Relaxed structures: Hg0.6875Cd0.3125Te/Hg0.1875Zn0.5Cd0.3125Te on CdTe(001)

Each layer is strained to the substrate's lattice, and an alloy is one quasirandom cell.

Bulk Hg0.1875Zn0.5Cd0.3125Te, strained in its (001) plane (5 Cd, 3 Hg, 16 Te and 8 Zn atoms), relaxed in r2SCAN+rVV10:
32
Lattice="9.232 0 0 0 9.232 0 0 0 12.0247" pbc="T T T"
Zn 4.65 0.036 0.826
Hg 9.187 0.047 0.802
Zn 4.651 4.582 0.819
Zn 9.195 4.583 0.804
Te 2.305 4.501 2.146
Te 2.417 0.105 2.261
Te 6.927 4.616 2.257
Te 6.808 9.23 2.372
Zn 2.345 2.342 3.688
Zn 6.89 2.343 3.695
Cd 2.352 6.881 3.705
Zn 6.893 6.886 3.706
Te 0.001 2.306 5.009
Te 4.618 2.42 5.135
Te 9.124 6.929 5.13
Te 4.738 6.818 5.255
Cd 4.656 0.044 6.7
Hg 9.182 0.049 6.705
Zn 4.651 4.577 6.695
Hg 9.182 4.571 6.704
Te 2.422 4.614 8.142
Te 2.31 -0.001 8.272
Te 6.799 4.497 8.271
Te 6.915 0.109 8.399
Cd 2.355 2.349 9.832
Zn 6.888 2.342 9.832
Cd 2.354 6.879 9.826
Cd 6.882 6.88 9.826
Te 9.127 2.436 11.269
Te 4.733 2.309 11.401
Te 0.003 6.808 11.389
Te 4.617 6.925 11.519

A superlattice of the two layers (12 Cd, 22 Hg, 48 Te and 14 Zn atoms), relaxed in r2SCAN:
96
Lattice="9.232 0 0 0 9.232 0 0 0 37.6622" pbc="T T T"
Cd 4.628 0.027 0.797
Hg 9.217 0.028 0.777
Hg 4.624 4.586 0.82
Hg 9.217 4.59 0.781
Te 2.303 0.003 2.412
Te 6.925 0.019 2.447
Te 2.294 4.612 2.426
Te 6.933 4.598 2.459
Hg 2.303 2.304 4.082
Hg 6.928 2.305 4.115
Hg 2.303 6.926 4.07
Hg 6.927 6.926 4.074
Te 0.009 2.306 5.743
Te 4.607 2.308 5.738
Te 0.001 6.926 5.724
Te 4.613 6.921 5.721
Hg 0.005 4.621 7.378
Cd 4.615 4.618 7.374
Hg 0.004 9.227 7.379
Hg 4.614 9.226 7.377
Te 6.926 0 9.027
Te 2.315 4.62 9.026
Te 6.919 4.617 9.024
Te 2.308 9.226 9.027
Hg 2.309 2.305 10.672
Cd 6.929 2.309 10.665
Cd 2.308 6.922 10.671
Cd 6.928 6.924 10.667
Te -0.001 2.305 12.319
Te 4.625 2.293 12.311
Te 0.003 6.928 12.308
Te 4.617 6.942 12.299
Hg 4.617 4.621 13.93
Hg 0.006 4.62 13.962
Hg 0.004 9.229 13.977
Cd 4.614 9.227 13.971
Te 2.328 4.624 15.59
Te 6.912 4.632 15.579
Te 2.315 9.225 15.629
Te 6.92 9.215 15.617
Hg 2.349 2.323 17.247
Hg 6.896 2.322 17.213
Hg 2.344 6.908 17.276
Hg 6.896 6.908 17.278
Te 9.221 2.414 18.829
Te 4.642 2.304 18.926
Te 0.004 6.816 18.883
Te 4.619 6.93 18.977
Zn 4.641 4.595 20.337
Zn 9.209 4.592 20.339
Zn 4.64 0.025 20.356
Hg 9.198 0.021 20.36
Te 2.312 4.525 21.701
Te 2.429 0.088 21.828
Te 6.923 4.618 21.776
Te 6.8 9.228 21.906
Zn 2.352 2.344 23.232
Zn 6.888 2.344 23.24
Cd 2.355 6.881 23.296
Zn 6.89 6.885 23.261
Te 0.001 2.309 24.564
Te 4.622 2.424 24.698
Te 9.114 6.928 24.703
Te 4.748 6.817 24.834
Cd 4.657 0.05 26.282
Hg 9.174 0.058 26.283
Zn 4.651 4.576 26.276
Hg 9.173 4.566 26.285
Te 2.42 4.612 27.727
Te 6.796 4.495 27.861
Te 2.308 9.23 27.858
Te 6.913 0.11 27.991
Cd 2.359 2.349 29.429
Zn 6.885 2.344 29.435
Cd 2.357 6.876 29.425
Cd 6.881 6.877 29.428
Te 9.126 2.446 30.868
Te 4.733 2.312 31.012
Te 0.003 6.8 30.993
Te 4.618 6.922 31.132
Hg 9.181 0.051 32.418
Zn 4.652 0.038 32.47
Zn 4.651 4.581 32.472
Zn 9.19 4.582 32.451
Te 2.301 4.494 33.807
Te 2.401 0.119 33.885
Te 6.925 4.613 33.931
Te 6.824 0.002 34.013
Cd 2.319 6.897 35.332
Zn 2.324 2.333 35.359
Zn 6.909 2.334 35.376
Zn 6.903 6.897 35.373
Te 0.004 2.31 36.741
Te 4.611 2.317 36.784
Te 9.13 6.923 36.821
Te 4.709 6.918 36.866
